Relaxed structures from a DFT study of Cr on Sc's site in ScAl7N8 (Cm)

They can include metastable forms and reference structures, such as a clean host or a free molecule. Learned potentials proposed many of the starting structures, and made any amorphous part.

A periodic cell (Al28CrN32Sc3, charge +3), relaxed in r2SCAN:
64
Lattice="-5.0116 6.3218 5.4805 5.0116 6.3218 -5.4805 -5.0257 6.3218 -5.484" pbc="T T T"
Al 0.049 11.094 -8.178
N -0.621 9.527 -7.46
Al -2.502 9.502 -7.344
Al -2.46 12.643 -7.3
N -0.536 12.643 -7.284
Cr -4.98 6.321 -5.476
Al -0.005 6.322 -5.47
N 1.918 6.321 -5.469
Al -4.949 9.502 -5.518
N -3.027 9.49 -5.478
Sc -0.027 9.498 -5.487
N 2.074 9.453 -5.472
N -2.976 12.643 -5.483
Al -4.948 15.785 -5.517
N -3.027 15.796 -5.478
N -5.518 7.767 -4.635
Al 2.48 7.875 -4.563
N -5.518 17.52 -4.635
N -0.641 7.801 -4.521
Al -2.495 7.951 -4.507
N -5.593 10.906 -4.494
Al -2.47 11.1 -4.527
Al -2.47 14.187 -4.527
N -5.593 14.381 -4.494
N -0.581 11.174 -4.436
Al 0.027 4.776 -2.755
N 1.954 4.762 -2.756
Al 0.027 7.867 -2.755
N 1.955 7.881 -2.756
N -3.084 4.731 -2.725
Al -4.963 7.87 -2.697
N -3.084 7.913 -2.724
Al -4.982 11.03 -2.735
Al 0.066 11.022 -2.711
N -3.057 11.066 -2.706
N -3.057 14.22 -2.706
Al -4.982 14.257 -2.735
N -5.631 9.438 -1.98
N -0.61 6.322 -1.935
Al -7.513 9.463 -1.863
Al -7.473 12.643 -1.906
Al -2.438 3.156 -1.82
N -0.523 3.175 -1.831
Al -2.489 6.322 -1.834
Al -2.438 9.487 -1.819
N -0.522 9.468 -1.83
N -5.581 12.643 -1.827
Al -2.578 12.643 -1.798
N -0.524 12.644 -1.657
N -3.001 6.322 0.025
Sc -0.027 6.321 0.018
Sc -5.04 9.466 -0.006
N -2.938 9.512 0.008
N -8.227 12.644 -0.006
Al -4.958 6.321 0.057
Al -2.453 4.708 0.939
Al -2.453 7.935 0.94
Al -2.531 11.09 0.917
N -5.593 7.789 1.044
Al -7.507 11.014 0.972
N -5.653 11.164 0.959
N -3.067 4.745 2.762
Al -4.946 7.944 2.768
N -3.067 7.897 2.762

A periodic cell (Al28CrN32Sc3, charge +1, atomic moments summing to 1.8 μB), relaxed in r2SCAN:
64
Lattice="-5.0116 6.3218 5.4805 5.0116 6.3218 -5.4805 -5.0257 6.3218 -5.484" pbc="T T T"
Al 0.036 11.078 -8.218
N -0.625 9.513 -7.445
Al -2.51 9.494 -7.338
Al -2.453 12.644 -7.307
N -0.531 12.643 -7.292
Al -2.511 15.792 -7.338
Cr -5.008 6.321 -5.481
N -3.108 6.321 -5.482
Al 0.016 6.322 -5.464
N 1.945 6.321 -5.467
Al -4.968 9.472 -5.486
N -3.027 9.489 -5.474
Sc -0.023 9.494 -5.483
N 2.066 9.464 -5.476
N -2.968 12.643 -5.484
Al -4.968 15.815 -5.486
N -3.027 15.798 -5.474
N -5.55 7.86 -4.579
Al 2.541 7.888 -4.557
N -5.55 17.427 -4.579
N -0.621 7.804 -4.515
Al -2.499 7.899 -4.536
N -5.597 10.931 -4.496
Al -2.472 11.087 -4.53
N -0.584 11.169 -4.455
Al -2.472 14.199 -4.53
N -5.597 14.356 -4.497
Al 0.027 4.765 -2.75
Al 0.026 7.878 -2.751
N -3.08 4.73 -2.726
N 1.947 4.759 -2.748
Al -4.976 7.887 -2.737
N -3.081 7.913 -2.726
N 1.947 7.883 -2.748
Al -4.988 11.038 -2.732
N -3.069 11.062 -2.712
Al 0.046 11.066 -2.704
Al -4.988 14.249 -2.732
N -3.069 14.225 -2.712
N -5.637 9.452 -1.964
N -0.614 6.322 -1.937
Al -2.44 3.162 -1.825
N -0.521 3.169 -1.828
Al -2.498 6.322 -1.841
Al -2.44 9.481 -1.825
N -0.522 9.474 -1.829
Al -7.485 12.643 -1.841
N -5.571 12.643 -1.824
Al -2.518 12.643 -1.81
N -0.568 12.643 -1.77
Al -4.97 6.322 0.043
N -3.01 6.322 0.022
Sc -0.018 6.322 0.01
Sc -5.036 9.471 -0.003
N -2.946 9.501 0.004
Al -2.458 4.713 0.946
Al -2.458 7.93 0.946
Al -7.511 11.066 0.944
Al -2.471 11.077 0.923
N -5.596 7.796 1.026
N -5.633 11.161 0.966
N -3.07 4.75 2.76
Al -4.966 7.899 2.777
N -3.07 7.893 2.76

A periodic cell (Al28CrN32Sc3, charge -1, atomic moments summing to 3.2 μB), relaxed in r2SCAN:
64
Lattice="-5.0116 6.3218 5.4805 5.0116 6.3218 -5.4805 -5.0257 6.3218 -5.484" pbc="T T T"
Al 0.022 11.067 -8.221
N -0.631 9.491 -7.409
Al -2.515 9.487 -7.323
Al -2.446 12.644 -7.304
N -0.533 12.645 -7.28
Al 0.012 6.32 -5.462
N 1.955 6.319 -5.468
Al -4.995 9.433 -5.46
N -3.035 9.486 -5.466
Sc -0.014 9.48 -5.469
N 2.062 9.475 -5.485
N -2.952 12.643 -5.476
N -3.027 15.796 -5.47
Al -4.983 15.859 -5.464
N -0.61 7.801 -4.497
Al -2.507 7.87 -4.549
Al 2.583 7.897 -4.549
N -5.6 7.963 -4.509
N -5.596 10.961 -4.51
Al -2.465 11.075 -4.53
N -0.58 11.154 -4.47
Al -2.464 14.211 -4.532
N -5.597 14.335 -4.508
N -5.593 17.313 -4.473
Al -4.999 7.895 -2.769
N -3.079 4.73 -2.721
Al 0.023 4.761 -2.739
N 1.933 4.76 -2.724
N -3.086 7.916 -2.724
Al 0.023 7.882 -2.741
N 1.934 7.882 -2.73
Al -4.994 11.04 -2.743
N -3.082 11.054 -2.721
Al 0.036 11.101 -2.683
N -3.088 14.241 -2.725
Al -4.997 14.253 -2.739
N -0.629 6.323 -1.937
Al -7.526 9.478 -1.851
N -5.641 9.473 -1.946
N -0.627 12.668 -1.941
Al -2.442 3.163 -1.828
N -0.528 3.174 -1.828
Al -2.513 6.325 -1.846
Al -2.441 9.482 -1.829
N -0.529 9.473 -1.83
Al -7.48 12.641 -1.824
N -5.551 12.644 -1.838
Al -2.496 12.652 -1.83
Cr -9.983 12.575 -0.059
Al -4.982 6.322 0.046
N -3.022 6.323 0.018
Sc -0.003 6.326 0
Sc -5.023 9.484 -0.005
N -2.945 9.494 0
N -7.971 12.632 -0.014
Al -2.455 4.717 0.941
Al -2.454 7.928 0.942
Al -7.507 11.085 0.933
Al -2.439 11.068 0.942
N -5.591 7.818 0.997
N -5.612 11.155 0.984
N -3.065 4.75 2.746
Al -4.978 7.885 2.776
N -3.066 7.897 2.751

A periodic cell (Al28CrN32Sc3, charge -3, atomic moments summing to 3.2 μB), relaxed in r2SCAN:
64
Lattice="-5.0116 6.3218 5.4805 5.0116 6.3218 -5.4805 -5.0257 6.3218 -5.484" pbc="T T T"
Al 0.012 11.096 -8.284
N -0.62 9.501 -7.473
Al -2.498 9.489 -7.347
Al -2.445 12.652 -7.291
N -0.532 12.642 -7.25
N 1.851 6.318 -5.469
Cr -4.779 6.562 -5.542
Al -4.923 9.207 -5.548
Sc -0.105 9.498 -5.493
N 1.975 9.473 -5.498
N -2.906 9.551 -5.473
N -2.947 12.657 -5.461
N -3.026 15.784 -5.455
Al -4.991 15.873 -5.461
Al -2.542 7.86 -4.597
N -0.614 7.818 -4.482
Al 2.47 7.885 -4.542
N -5.588 10.884 -4.539
Al -2.439 11.106 -4.51
N -0.558 11.177 -4.455
Al -2.437 14.207 -4.5
N -5.575 14.314 -4.546
N -5.596 17.35 -4.534
N -5.773 7.988 -4.393
Al -5.018 7.889 -2.757
Al -5.006 11.006 -2.771
Al -4.995 14.248 -2.771
N -3.097 4.743 -2.736
Al 0.028 4.77 -2.739
N 1.945 4.775 -2.73
N -3.092 7.924 -2.727
Al 0.001 7.896 -2.732
N 1.891 7.884 -2.687
N -3.107 11.042 -2.727
Al 0.027 11.11 -2.672
N -3.099 14.244 -2.718
N -0.592 3.246 -1.859
Al -2.518 6.325 -1.861
N -0.639 6.332 -1.942
N -5.643 9.471 -1.9
N -5.539 12.636 -1.896
N -0.714 12.59 -1.925
Al -2.474 3.178 -1.824
Al -7.525 9.475 -1.834
Al -2.445 9.492 -1.838
N -0.534 9.481 -1.828
Al -7.471 12.645 -1.844
Al -2.53 12.638 -1.8
N -3.003 6.313 0.009
Sc -0.002 6.267 -0.003
Sc -5 9.454 0.041
N -2.929 9.496 -0.013
N -7.735 12.572 -0.029
Al -5.099 12.634 0.005
Al -4.963 6.336 0.082
Al -2.446 4.671 0.924
Al -2.43 7.928 0.914
Al -7.476 11.056 0.94
Al -2.417 11.111 0.905
N -5.585 11.124 0.997
N -5.564 7.807 1.077
N -3.063 4.736 2.739
N -3.007 7.901 2.701
Al -4.933 7.859 2.997

A periodic cell (Al28CrN32Sc3, charge -2, atomic moments summing to 3.7 μB), relaxed in r2SCAN:
64
Lattice="-5.0116 6.3218 5.4805 5.0116 6.3218 -5.4805 -5.0257 6.3218 -5.484" pbc="T T T"
Al 0.013 11.08 -8.263
N -0.633 9.496 -7.426
Al -2.514 9.487 -7.331
Al -2.442 12.643 -7.301
N -0.532 12.643 -7.272
Al -0.065 6.321 -5.465
N 1.878 6.321 -5.468
Al -4.99 9.404 -5.462
N -3.024 9.495 -5.467
Sc -0.017 9.492 -5.481
N 2.051 9.476 -5.491
N -2.952 12.643 -5.472
N -3.024 15.792 -5.467
Al -4.99 15.882 -5.462
Al 2.555 7.878 -4.558
N -0.585 7.834 -4.479
Al -2.484 7.879 -4.547
N -5.648 7.987 -4.488
N -5.596 10.954 -4.521
Al -2.46 11.079 -4.521
N -0.577 11.155 -4.467
Al -2.461 14.207 -4.521
N -5.596 14.333 -4.521
N -5.647 17.3 -4.489
Al -4.999 7.885 -2.782
Al -4.996 11.03 -2.751
Al -4.996 14.256 -2.752
N -3.082 4.726 -2.722
Al 0.027 4.753 -2.731
N 1.929 4.765 -2.717
N -3.082 7.917 -2.722
Al 0.026 7.889 -2.731
N 1.929 7.878 -2.716
N -3.094 11.042 -2.723
Al 0.027 11.112 -2.666
N -3.094 14.245 -2.723
Al -2.518 6.321 -1.852
N -0.633 6.321 -1.938
Al -7.526 9.478 -1.85
N -5.645 9.469 -1.945
N -5.539 12.643 -1.877
N -0.68 12.643 -1.942
Al -2.445 3.16 -1.828
N -0.532 3.169 -1.825
Al -2.445 9.482 -1.828
N -0.533 9.473 -1.826
Al -7.468 12.644 -1.834
Al -2.512 12.643 -1.807
N -3.021 6.321 0.017
Sc -0.003 6.322 -0.001
Sc -5.029 9.473 -0.001
N -2.961 9.489 -0.01
Cr -9.842 12.644 -0.023
N -7.764 12.643 -0.016
Al -4.981 6.322 0.053
Al -2.453 4.707 0.935
Al -2.453 7.936 0.935
Al -7.496 11.086 0.933
Al -2.456 11.087 0.923
N -5.589 7.81 1.013
N -5.597 11.13 1.002
N -3.066 4.746 2.739
N -3.066 7.897 2.739
Al -4.985 7.852 2.815

A periodic cell (Al28CrN32Sc3, atomic moments summing to 2.6 μB), relaxed in r2SCAN:
64
Lattice="-5.0116 6.3218 5.4805 5.0116 6.3218 -5.4805 -5.0257 6.3218 -5.484" pbc="T T T"
Al 0.027 11.076 -8.219
N -0.627 9.5 -7.429
Al -2.513 9.489 -7.331
Al -2.452 12.643 -7.303
N -0.535 12.643 -7.282
Al 0.022 6.322 -5.463
N 1.964 6.321 -5.472
Al -4.983 9.445 -5.466
N -3.035 9.482 -5.47
Sc -0.014 9.478 -5.482
N 2.072 9.465 -5.477
N -2.964 12.643 -5.478
Al -4.983 15.842 -5.467
N -3.035 15.805 -5.47
N -0.618 7.8 -4.504
N -5.571 7.897 -4.514
Al -2.508 7.876 -4.543
Al 2.564 7.891 -4.543
N -5.596 10.938 -4.5
Al -2.47 11.077 -4.535
N -0.582 11.153 -4.48
Al -2.47 14.21 -4.535
N -5.596 14.349 -4.5
N -5.571 17.389 -4.514
N -3.079 4.729 -2.72
Al 0.022 4.762 -2.742
N 1.937 4.759 -2.734
Al -4.984 7.889 -2.739
N -3.079 7.914 -2.72
Al 0.022 7.881 -2.742
N 1.937 7.884 -2.734
Al -4.989 11.038 -2.734
N -3.074 11.057 -2.72
Al 0.042 11.081 -2.718
Al -4.989 14.248 -2.734
N -3.074 14.23 -2.72
N -0.62 6.321 -1.931
Al -7.525 9.476 -1.85
N -5.639 9.465 -1.948
N -0.581 12.643 -1.889
Al -2.437 3.159 -1.827
N -0.521 3.161 -1.828
Al -2.505 6.321 -1.841
Al -2.438 9.484 -1.827
N -0.522 9.482 -1.828
Al -7.486 12.643 -1.835
N -5.562 12.643 -1.829
Al -2.489 12.643 -1.831
Al -4.977 6.321 0.04
N -3.016 6.322 0.022
Sc -0.012 6.322 0.01
Sc -5.026 9.486 -0.002
N -2.94 9.5 0.004
N -8.069 12.643 -0.022
Cr -0.001 12.643 -0.026
Al -2.454 4.714 0.944
Al -2.454 7.929 0.944
Al -7.519 11.089 0.937
Al -2.448 11.074 0.938
N -5.594 7.812 1.001
N -5.63 11.165 0.977
N -3.066 4.747 2.75
Al -4.969 7.883 2.762
N -3.066 7.896 2.75

A periodic cell (Al28CrN32Sc3, charge +2, atomic moments summing to 0.9 μB), relaxed in r2SCAN:
64
Lattice="-5.0116 6.3218 5.4805 5.0116 6.3218 -5.4805 -5.0257 6.3218 -5.484" pbc="T T T"
Al 0.036 11.084 -8.206
N -0.624 9.518 -7.459
Al -2.508 9.494 -7.347
Al -2.46 12.642 -7.308
N -0.537 12.642 -7.297
Cr -4.995 6.32 -5.476
Al 0.008 6.321 -5.475
N 1.934 6.32 -5.469
Al -4.957 9.491 -5.512
N -3.023 9.486 -5.482
Sc -0.024 9.495 -5.491
N 2.075 9.456 -5.478
N -2.973 12.642 -5.489
Al -4.956 15.794 -5.512
N -3.022 15.799 -5.482
N -5.52 7.826 -4.628
Al 2.515 7.881 -4.564
N -5.523 17.458 -4.63
N -0.63 7.801 -4.526
Al -2.496 7.919 -4.525
N -5.594 10.921 -4.503
Al -2.472 11.092 -4.534
N -0.582 11.17 -4.453
Al -2.472 14.193 -4.534
N -5.595 14.364 -4.503
Al 0.026 4.769 -2.761
N 1.951 4.759 -2.758
Al 0.026 7.871 -2.761
N 1.952 7.881 -2.758
N -3.088 4.728 -2.73
Al -4.975 7.879 -2.724
N -3.088 7.912 -2.731
Al -4.986 11.034 -2.74
N -3.066 11.063 -2.716
Al 0.054 11.052 -2.712
Al -4.986 14.25 -2.74
N -3.066 14.221 -2.716
N -5.635 9.444 -1.977
N -0.613 6.32 -1.943
Al -7.519 9.468 -1.867
Al -7.483 12.643 -1.873
Al -2.441 3.156 -1.83
N -0.523 3.17 -1.84
Al -2.495 6.32 -1.845
Al -2.441 9.485 -1.83
N -0.523 9.47 -1.84
N -5.577 12.642 -1.83
Al -2.544 12.642 -1.808
N -0.568 12.64 -1.718
Al -4.966 6.32 0.042
N -3.008 6.32 0.015
Sc -0.023 6.321 0.007
Sc -5.037 9.467 -0.01
N -2.938 9.506 0.002
N -8.172 12.642 -0.008
Al -2.454 4.712 0.94
Al -2.454 7.929 0.94
Al -2.497 11.082 0.917
N -5.594 7.791 1.028
Al -7.507 11.044 0.956
N -5.642 11.161 0.954
N -3.07 4.748 2.755
Al -4.958 7.91 2.769
N -3.07 7.893 2.755

A periodic cell (Al56CrN64Sc7, charge +3), relaxed in r2SCAN:
128
Lattice="-10.0372 -6.3218 -0.0035 10.0372 -6.3218 0.0035 0.0141 -6.3218 10.9645" pbc="T T T"
Sc -5.018 -9.47 -0.002
N -2.921 -9.51 0.008
N 1.967 -9.494 0.01
Cr -10.01 -6.322 0.004
N -8.243 -6.322 -0.003
Al -4.967 -6.322 0.024
N -3.022 -6.322 0.02
Sc -0.02 -6.322 0.01
Al 4.975 -6.322 0.022
N 6.929 -6.322 0.019
Sc -5.019 -3.173 -0.002
N 1.967 -3.15 0.01
N -2.921 -3.134 0.009
N -0.509 -11.201 0.852
Al -2.557 -11.092 0.927
Al 7.48 -7.874 0.93
N -0.509 -1.444 0.852
Al 2.53 -11.018 0.98
N -0.575 -8.048 0.978
Al -7.507 -7.947 0.976
Al -2.459 -7.927 0.95
Al 2.54 -7.883 0.952
N -5.655 -7.785 0.969
N 4.422 -7.826 0.983
N -5.655 -4.858 0.968
Al 2.54 -4.76 0.952
N 4.422 -4.817 0.982
Al -2.459 -4.717 0.95
N -0.575 -4.597 0.979
N -3.071 -11.086 2.736
N -8.116 -7.912 2.749
Al -5.001 -7.879 2.742
N -3.092 -7.891 2.741
Al 0.036 -7.927 2.744
Al 5.034 -7.884 2.748
N 6.967 -7.879 2.739
Al -5.001 -4.764 2.742
N -3.092 -4.753 2.741
Al 5.034 -4.759 2.748
Al 0.036 -4.716 2.744
Al 0.044 -14.206 2.791
Al 0.044 -11.081 2.792
N 1.921 -11.054 2.752
N 1.935 -7.919 2.756
N 1.935 -4.725 2.756
N -0.639 -9.515 3.492
N -5.653 -6.322 3.536
N 4.391 -6.322 3.541
N -0.639 -3.128 3.491
Al -2.529 -9.484 3.627
Al 7.509 -9.483 3.63
Al 2.504 -6.322 3.642
Al -2.457 -12.644 3.668
N -0.537 -12.644 3.659
Al 2.516 -12.644 3.652
Al -7.461 -9.494 3.666
N -5.543 -9.48 3.656
Al 2.577 -9.471 3.669
N 4.494 -9.485 3.659
Al -2.45 -6.322 3.651
N -0.526 -6.322 3.66
N -2.958 -12.644 5.482
Al 0.038 -12.644 5.523
N 1.984 -12.644 5.494
Sc 5.011 -12.644 5.48
N -8.004 -9.482 5.476
Al -4.977 -9.48 5.509
N -3.013 -9.478 5.493
Sc -0.042 -9.466 5.47
N 2.033 -9.484 5.479
Al 5.061 -9.485 5.512
N 7.024 -9.488 5.496
Sc 9.995 -9.5 5.473
N -2.95 -6.322 5.476
Al 0.041 -6.322 5.521
N 1.986 -6.322 5.5
Sc 5.004 -6.322 5.484
Al -2.469 -14.208 6.426
Al 2.55 -14.242 6.423
Al -2.469 -11.079 6.426
Al 7.564 -11.088 6.433
Al -7.485 -11.042 6.408
Al 2.55 -11.045 6.423
Al -2.473 -7.877 6.43
Al 2.552 -7.923 6.411
N -0.58 -14.14 6.464
N -0.58 -11.147 6.464
N -5.606 -10.965 6.473
N 4.439 -10.967 6.472
N -5.598 -7.999 6.468
N 4.432 -8 6.475
N -0.583 -7.784 6.528
N -0.583 -4.86 6.528
Al 0.066 -17.345 8.246
N -3.08 -14.236 8.244
Al 0.042 -14.194 8.219
N 1.943 -14.214 8.238
N -8.094 -11.076 8.245
N -3.081 -11.052 8.244
Al 0.042 -11.093 8.218
N 1.944 -11.074 8.238
Al -4.988 -11.041 8.228
Al 5.048 -11.048 8.228
Al -4.989 -7.917 8.225
Al 0.066 -7.942 8.245
N 1.944 -7.891 8.248
Al 5.05 -7.924 8.231
N 6.983 -11.062 8.257
N -3.054 -7.904 8.254
N -0.612 -12.644 9.038
N -5.63 -9.478 9.036
N 4.408 -9.487 9.04
Al -2.437 -15.798 9.133
N -0.522 -15.801 9.141
Al 2.533 -15.791 9.117
Al -7.458 -12.644 9.063
Al -2.496 -12.644 9.12
Al 2.579 -12.644 9.131
N 4.498 -12.643 9.137
Al -2.437 -9.489 9.133
N -0.522 -9.486 9.14
Al 2.534 -9.497 9.116
N -5.571 -12.644 9.167
Al 7.437 -12.643 9.168
N -0.526 -6.322 9.306
Al 0.068 -15.788 10.931
Al 0.069 -9.501 10.931
N 2.067 -12.644 10.962

A periodic cell (Al56CrN64Sc7, charge +1, atomic moments summing to 1.8 μB), relaxed in r2SCAN:
128
Lattice="-10.0372 -6.3218 -0.0035 10.0372 -6.3218 0.0035 0.0141 -6.3218 10.9645" pbc="T T T"
Sc -5.024 -9.477 0.001
N -2.937 -9.5 0.005
N 1.98 -9.488 0.013
Cr -10.028 -6.322 0
N -8.133 -6.322 0.001
Al -4.97 -6.322 0.027
N -3.021 -6.322 0.022
Sc -0.019 -6.322 0.004
N 2.054 -6.322 0
Al 5.014 -6.322 0.027
N 6.959 -6.322 0.018
Sc -5.025 -3.167 0.001
N 1.98 -3.155 0.013
N -2.937 -3.144 0.006
Al -2.484 -11.081 0.926
N -0.536 -11.109 0.905
Al -7.514 -7.897 0.947
Al -2.457 -7.928 0.946
Al 2.544 -7.888 0.947
Al 7.553 -7.885 0.93
Al 2.543 -4.755 0.948
Al -2.458 -4.716 0.946
N -0.536 -1.535 0.905
Al 2.523 -11.068 0.95
N -0.574 -8.035 0.98
N -5.635 -7.791 0.975
N 4.426 -7.816 0.987
N -5.635 -4.852 0.974
N 4.426 -4.827 0.986
N -0.574 -4.609 0.98
N -3.067 -11.084 2.738
Al 0.043 -11.075 2.745
Al -9.994 -7.891 2.742
Al -4.997 -7.88 2.741
N -3.085 -7.889 2.747
Al 0.037 -7.929 2.743
Al 5.05 -7.884 2.744
N 6.97 -7.883 2.742
Al -4.997 -4.764 2.74
N -3.085 -4.756 2.746
Al 5.05 -4.76 2.744
Al 0.037 -4.715 2.743
N 1.937 -11.051 2.755
N -8.1 -7.915 2.751
N 1.94 -7.918 2.758
N 1.94 -4.726 2.759
N -0.627 -9.509 3.509
N -5.645 -6.322 3.543
N 4.401 -6.322 3.544
N -0.627 -3.135 3.51
Al 2.515 -12.644 3.646
Al -2.515 -9.486 3.628
Al 7.523 -9.481 3.631
Al 2.515 -6.322 3.639
Al -2.437 -12.644 3.658
N -0.52 -12.644 3.662
Al -7.454 -9.485 3.657
N -5.535 -9.482 3.659
Al 2.584 -9.48 3.66
N 4.503 -9.483 3.662
Al -2.44 -6.322 3.651
N -0.518 -6.322 3.66
N -2.944 -12.644 5.479
Al 0.045 -12.644 5.513
N 1.997 -12.644 5.498
N -7.979 -9.484 5.477
Al -4.971 -9.482 5.509
N -3.011 -9.476 5.493
Sc -0.016 -9.475 5.474
N 2.058 -9.481 5.48
Al 5.066 -9.483 5.513
N 7.026 -9.489 5.496
Sc 10.022 -9.49 5.478
Sc -5.016 -6.322 5.477
N -2.943 -6.322 5.476
Al 0.044 -6.322 5.519
N 1.995 -6.322 5.498
Sc 5.018 -6.322 5.482
Al -2.461 -14.21 6.426
Al 2.56 -14.241 6.427
Al -2.461 -11.077 6.426
Al 7.579 -11.086 6.436
Al -7.478 -11.047 6.422
Al 2.56 -11.046 6.426
Al -2.458 -7.88 6.433
Al 2.559 -7.919 6.425
N -0.574 -14.135 6.468
N -0.574 -11.152 6.468
N -5.595 -10.968 6.472
N 4.448 -10.968 6.474
N -5.589 -7.997 6.47
N 4.443 -7.997 6.475
N -0.572 -7.794 6.51
N -0.572 -4.85 6.51
Al -4.985 -14.242 8.232
N -3.073 -14.237 8.242
Al 0.046 -14.203 8.227
N 1.951 -14.214 8.239
N -8.086 -11.078 8.241
N -3.073 -11.051 8.243
Al 0.046 -11.084 8.227
N 1.951 -11.074 8.238
Al -4.985 -11.045 8.233
Al 5.062 -11.05 8.234
Al -4.975 -7.916 8.23
N -3.054 -7.904 8.249
N 1.951 -7.889 8.244
Al -9.981 -11.066 8.256
N 6.983 -11.061 8.252
Al 0.057 -7.9 8.259
N -0.611 -12.644 9.03
N -5.627 -9.478 9.032
N 4.411 -9.487 9.036
Al -2.429 -15.804 9.139
N -0.512 -15.802 9.142
Al 2.529 -15.8 9.122
Al -7.472 -12.644 9.129
Al -2.494 -12.644 9.124
Al 2.583 -12.644 9.137
N 4.499 -12.643 9.143
Al -2.429 -9.483 9.139
N -0.512 -9.485 9.142
Al 2.53 -9.488 9.122
N -5.557 -12.644 9.163
Al 7.521 -12.644 9.162
N -0.561 -6.322 9.196
Al 0.061 -15.822 10.962
Al 0.061 -9.466 10.963

A periodic cell (Al56CrN64Sc7, charge -1, atomic moments summing to 3.2 μB), relaxed in r2SCAN:
128
Lattice="-10.0372 -6.3218 -0.0035 10.0372 -6.3218 0.0035 0.0141 -6.3218 10.9645" pbc="T T T"
N -2.957 -9.489 -0.001
Al 0.029 -9.534 0.028
N 1.989 -9.483 0.015
Sc 5.009 -9.485 0.007
Al -4.991 -6.323 0.03
N -3.032 -6.321 0.019
Sc -0.012 -6.322 0.003
N 2.059 -6.324 0.001
Al 5.049 -6.324 0.033
N 6.984 -6.326 0.018
N -2.956 -3.153 0.003
N 1.994 -3.166 0.019
Sc 5.01 -3.164 0.006
Al 0.037 -3.109 0.029
Al -2.427 -11.07 0.935
Al 2.522 -11.094 0.937
Al -7.505 -7.879 0.937
Al -2.461 -7.925 0.943
Al 2.543 -7.893 0.944
Al 7.6 -7.899 0.948
Al 2.545 -4.756 0.946
Al -2.459 -4.718 0.944
N -0.574 -10.994 0.981
N -0.578 -8.006 0.985
N -5.604 -7.81 0.99
N 4.426 -7.81 0.994
N -5.611 -4.838 0.988
N 4.428 -4.839 0.995
N -0.577 -4.638 0.986
N -0.576 -1.667 1.014
Al 0.029 -11.07 2.715
Al -10.003 -7.901 2.734
Al -4.986 -7.884 2.745
Al 0.029 -7.931 2.746
Al -4.99 -4.761 2.743
Al 5.053 -4.764 2.749
Al 0.029 -4.714 2.748
N -3.08 -11.081 2.754
N 1.944 -11.052 2.761
N -8.089 -7.919 2.762
N -3.074 -7.89 2.758
N 1.939 -7.919 2.758
Al 5.049 -7.883 2.75
N 6.954 -7.887 2.763
N -3.077 -4.755 2.757
N 1.939 -4.727 2.76
N -0.62 -9.493 3.547
N -5.639 -6.323 3.549
N 4.387 -6.323 3.549
Al 2.509 -12.644 3.641
Al -2.501 -9.49 3.637
Al 7.534 -9.478 3.644
Al 2.503 -6.323 3.642
N -0.622 -3.156 3.554
Al -2.433 -12.643 3.657
N -0.522 -12.644 3.681
Al -7.454 -9.482 3.655
N -5.534 -9.483 3.663
Al 2.578 -9.489 3.657
N 4.499 -9.485 3.665
Al -2.432 -6.322 3.66
N -0.517 -6.323 3.663
Sc 0.003 -15.801 5.484
N -2.952 -12.641 5.484
Al 0.037 -12.64 5.513
N 1.994 -12.643 5.504
Sc 5.025 -12.642 5.484
N -7.96 -9.481 5.48
Al -4.975 -9.482 5.51
N -3.022 -9.481 5.5
Sc -0.002 -9.479 5.482
N 2.073 -9.483 5.483
Al 5.058 -9.482 5.513
N 7.011 -9.481 5.504
N -2.941 -6.32 5.486
Al 0.039 -6.32 5.521
N 1.996 -6.321 5.5
Sc 5.014 -6.321 5.482
Al -2.461 -14.206 6.43
Al 2.561 -14.238 6.432
Al -2.459 -11.077 6.431
Al 7.589 -11.075 6.438
Al -7.478 -11.047 6.429
Al 2.558 -11.046 6.431
Al -2.445 -7.885 6.436
Al 2.556 -7.918 6.432
N -0.578 -14.126 6.475
N -0.577 -11.155 6.476
N -5.592 -10.967 6.471
N 4.443 -10.969 6.475
N -5.591 -7.994 6.471
N 4.443 -7.995 6.473
N -0.565 -7.81 6.483
N -0.567 -4.827 6.475
Al -4.985 -14.239 8.233
N -3.075 -14.236 8.239
Al 0.035 -14.204 8.235
N 1.947 -14.206 8.241
N -8.08 -11.072 8.232
Al 0.034 -11.075 8.237
N 1.946 -11.077 8.242
Al -4.983 -11.044 8.234
N -3.074 -11.046 8.241
Al 5.059 -11.043 8.237
N 6.963 -11.047 8.243
Al -4.974 -7.917 8.234
N -3.069 -7.91 8.241
N 1.958 -7.891 8.235
Al -9.994 -11.083 8.257
Al 0.045 -7.863 8.276
N -0.622 -12.64 9.03
N -5.635 -9.478 9.028
N 4.401 -9.482 9.032
N -0.613 -6.301 9.015
Al -2.427 -15.805 9.142
N -0.516 -15.79 9.141
Al 2.515 -15.806 9.128
N -5.533 -12.641 9.145
Al -2.505 -12.641 9.126
Al 2.588 -12.642 9.144
N 4.501 -12.641 9.146
Al 7.564 -12.636 9.142
Al -2.426 -9.476 9.145
N -0.517 -9.489 9.145
Al 2.515 -9.478 9.13
Al -7.467 -12.645 9.151
Cr 0.074 -6.382 10.914
N -7.948 -12.652 10.958
